Relaxed structures: In0.8125Al0.1875Sb/In0.625Al0.375Sb on In0.625Al0.375Sb(001)

Each layer is strained to the substrate's lattice, and an alloy is one quasirandom cell.

Bulk In0.8125Al0.1875Sb, strained in its (001) plane (In0.8125Al0.1875Sb), relaxed in r2SCAN+rVV10:
{"group": "C2", "cell": {"a": 12.782, "b": 12.782, "c": 13.039, "beta": 90.0}, "sites": [["Al", "2a", 0, 0.7463, 0], ["Al", "4c", 0.0002, 0.5018, 0.7518], ["In", "2a", 0, 0.2539, 0], ["In", "2b", 0, 0.2539, 0.5], ["In", "2b", 0, 0.7462, 0.5], ["In", "4c", 0.0005, 0.998, 0.2481], ["In", "4c", 0.2464, 0.5001, 0.5003], ["In", "4c", 0.2464, 0.4999, 0.9998], ["In", "4c", 0.2482, 0.7497, 0.7518], ["In", "4c", 0.2483, 0.7503, 0.2482], ["Sb", "4c", 0.1154, 0.6249, 0.8751], ["Sb", "4c", 0.1201, 0.6201, 0.3689], ["Sb", "4c", 0.1202, 0.3799, 0.1311], ["Sb", "4c", 0.1207, 0.3806, 0.6328], ["Sb", "4c", 0.1209, 0.8694, 0.1171], ["Sb", "4c", 0.1253, 0.1255, 0.8768], ["Sb", "4c", 0.1255, 0.8745, 0.6232], ["Sb", "4c", 0.126, 0.125, 0.375]]}

A superlattice of the two layers (12 Al, 36 In and 48 Sb atoms), relaxed in r2SCAN:
96
Lattice="9.0382 0 0 0 9.0382 0 0 0 38.6897" pbc="T T T"
Al 4.533 4.537 0.885
In 9.023 4.534 0.894
In 4.533 9.025 0.887
In 9.019 9.022 0.882
Sb 2.349 4.524 2.413
Sb 2.264 0 2.513
Sb 6.69 4.608 2.484
Sb 6.767 8.949 2.583
In 2.295 2.294 4.112
In 6.747 2.289 4.099
In 2.29 6.748 4.119
Al 6.746 6.747 4.108
Sb 8.95 6.764 5.633
Sb -0.001 2.268 5.709
Sb 4.607 6.692 5.732
Sb 4.524 2.346 5.81
Al 4.535 4.537 7.33
In 9.026 4.537 7.336
In 4.532 9.019 7.331
In 9.024 9.016 7.331
Sb 2.349 4.531 8.878
Sb 6.691 4.52 8.901
Sb 6.769 0 9.003
Sb 2.268 9.031 8.98
In 2.295 2.295 10.603
In 6.747 2.294 10.608
In 2.294 6.747 10.6
In 6.745 6.745 10.604
Sb 9.031 2.27 12.228
Sb 0 6.768 12.206
Sb 4.531 2.348 12.329
Sb 4.52 6.691 12.307
Al 4.537 4.533 13.876
In 9.018 4.532 13.88
In 4.538 9.027 13.874
In 9.015 9.025 13.877
Sb 2.347 4.523 15.398
Sb 2.266 0.001 15.5
Sb 6.689 4.605 15.479
Sb 6.766 8.952 15.58
In 2.295 2.295 17.099
In 6.746 2.29 17.098
In 2.29 6.746 17.106
Al 6.746 6.746 17.102
Sb 8.952 6.757 18.622
Sb 0.003 2.275 18.703
Sb 4.604 6.697 18.723
Sb 4.519 2.341 18.806
Al 4.531 4.539 20.315
In 9.028 4.54 20.344
In 4.531 9.017 20.338
In 9.027 9.014 20.309
Sb 2.362 4.54 21.881
Sb 6.676 4.523 21.891
Sb 2.253 9.019 21.979
Sb 6.787 9.034 21.991
In 2.294 2.291 23.585
In 6.746 2.292 23.587
In 2.295 6.747 23.622
In 6.746 6.745 23.596
Sb 9.029 2.356 25.209
Sb 9.023 6.681 25.224
Sb 4.531 2.258 25.31
Sb 4.538 6.779 25.326
Al 4.554 0.003 26.78
In 8.998 0.003 26.773
Al 4.549 4.516 26.775
Al 9.002 4.515 26.77
Sb 2.256 4.518 28.163
Sb 2.351 0 28.263
Sb 6.776 4.517 28.317
Sb 6.68 0.001 28.415
In 2.291 2.292 29.865
Al 6.75 2.288 29.857
In 2.291 6.745 29.865
Al 6.75 6.75 29.858
Sb 8.951 2.254 31.368
Sb 8.952 6.784 31.372
Sb 4.61 2.359 31.464
Sb 4.609 6.679 31.469
In 4.547 0.003 33.019
In 9.009 0.003 33.046
Al 4.551 4.516 33.04
In 9.013 4.516 33.024
Sb 2.345 4.509 34.56
Sb 6.697 4.516 34.618
Sb 2.275 0.01 34.662
Sb 6.762 0.003 34.721
In 2.296 2.294 36.308
In 6.745 2.294 36.324
In 2.295 6.745 36.269
In 6.745 6.745 36.312
Sb 9.034 2.269 37.933
Sb 0.011 6.768 37.897
Sb 4.527 2.35 38.036
Sb 4.509 6.691 37.999
